Relaxed crystal structures

WRh7 (C2/m), relaxed in r2SCAN:
{"group": "C2/m", "cell": {"a": 8.551, "b": 3.822, "c": 7.628, "beta": 116.51}, "sites": [["W", "2a", 0, 0, 0], ["Rh", "2c", 0, 0, 0.5], ["Rh", "4i", 0.2473, 0, 0.3718], ["Rh", "4i", 0.2511, 0, 0.8763], ["Rh", "4i", 0.5013, 0, 0.246]]}

WRh7 (Cmmm), relaxed in r2SCAN:
{"group": "Cmmm", "cell": {"a": 11.448, "b": 3.815, "c": 15.31}, "sites": [["W", "2a", 0, 0, 0], ["W", "4l", 0, 0.5, 0.371], ["Rh", "4g", 0.3376, 0, 0], ["Rh", "4l", 0, 0.5, 0.1216], ["Rh", "8o", 0.1654, 0, 0.1239], ["Rh", "4k", 0, 0, 0.2535], ["Rh", "8o", 0.3344, 0, 0.2504], ["Rh", "8o", 0.1614, 0, 0.3752], ["Rh", "2d", 0, 0, 0.5], ["Rh", "4h", 0.3338, 0, 0.5]]}

Cu (Fm-3m), relaxed in PBEsol:
{"group": "Fm-3m", "cell": {"a": 3.563}, "sites": [["Cu", "4a", 0, 0, 0]]}

Cu5Si (P-62m), relaxed in PBEsol:
{"group": "P-62m", "cell": {"a": 4.39, "c": 4.104}, "sites": [["Cu", "2c", "1/3", "2/3", 0], ["Cu", "3g", 0.3273, 0, 0.5], ["Si", "1a", 0, 0, 0]]}
